Relaxed structures: BaVNiP2

Biaxial strain was applied to BaVNiP2 in the (110) plane. Positive strain is tensile. The atoms and the rest of the lattice relaxed, so that the only stress is the imposed one.

BaVNiP2 (I-4m2), -0.8% biaxial strain in the (110) plane, spin-polarized, relaxed in PBEsol:
{"group": "F222", "cell": {"a": 5.415, "b": 5.483, "c": 12.411}, "sites": [["Ba", "4a", 0, 0, 0], ["Ni", "4c", 0.25, 0.25, 0.25], ["P", "8g", 0, 0, 0.3497], ["V", "4d", 0.25, 0.25, 0.75]]}

BaVNiP2 (I-4m2), -0.8% biaxial strain in the (110) plane, spin-polarized, relaxed in r2SCAN:
{"group": "F222", "cell": {"a": 5.477, "b": 5.546, "c": 12.681}, "sites": [["Ba", "4a", 0, 0, 0], ["Ni", "4c", 0.25, 0.25, 0.25], ["P", "8g", 0, 0, 0.3476], ["V", "4d", 0.25, 0.25, 0.75]]}

BaVNiP2 (I-4m2), +0.8% biaxial strain in the (110) plane, spin-polarized, relaxed in PBEsol:
{"group": "F222", "cell": {"a": 5.434, "b": 5.502, "c": 12.611}, "sites": [["Ba", "4a", 0, 0, 0], ["Ni", "4d", 0.25, 0.25, 0.75], ["P", "8g", 0, 0, 0.3484], ["V", "4c", 0.25, 0.25, 0.25]]}

BaVNiP2 (I-4m2), +0.8% biaxial strain in the (110) plane, spin-polarized, relaxed in r2SCAN:
{"group": "F222", "cell": {"a": 5.496, "b": 5.565, "c": 12.885}, "sites": [["Ba", "4a", 0, 0, 0], ["Ni", "4d", 0.25, 0.25, 0.75], ["P", "8g", 0, 0, 0.3465], ["V", "4c", 0.25, 0.25, 0.25]]}

BaVNiP2 (I-4m2), +1.6% biaxial strain in the (110) plane, spin-polarized, relaxed in PBEsol:
{"group": "F222", "cell": {"a": 5.411, "b": 5.546, "c": 12.711}, "sites": [["Ba", "4a", 0, 0, 0], ["Ni", "4d", 0.25, 0.25, 0.75], ["P", "8g", 0, 0, 0.3478], ["V", "4c", 0.25, 0.25, 0.25]]}

BaVNiP2 (I-4m2), +1.6% biaxial strain in the (110) plane, spin-polarized, relaxed in r2SCAN:
{"group": "F222", "cell": {"a": 5.472, "b": 5.609, "c": 12.988}, "sites": [["Ba", "4a", 0, 0, 0], ["Ni", "4d", 0.25, 0.25, 0.75], ["P", "8g", 0, 0, 0.346], ["V", "4c", 0.25, 0.25, 0.25]]}

BaVNiP2 (I-4m2), +1.6% biaxial strain in the (110) plane, other dimensions held, spin-polarized, relaxed in PBEsol:
{"group": "F222", "cell": {"a": 5.458, "b": 5.546, "c": 12.711}, "sites": [["Ba", "4a", 0, 0, 0], ["Ni", "4d", 0.25, 0.25, 0.75], ["P", "8g", 0, 0, 0.3473], ["V", "4c", 0.25, 0.25, 0.25]]}

BaVNiP2 (I-4m2), +1.6% biaxial strain in the (110) plane, other dimensions held, spin-polarized, relaxed in r2SCAN:
{"group": "F222", "cell": {"a": 5.521, "b": 5.609, "c": 12.988}, "sites": [["Ba", "4a", 0, 0, 0], ["Ni", "4d", 0.25, 0.25, 0.75], ["P", "8g", 0, 0, 0.3455], ["V", "4c", 0.25, 0.25, 0.25]]}
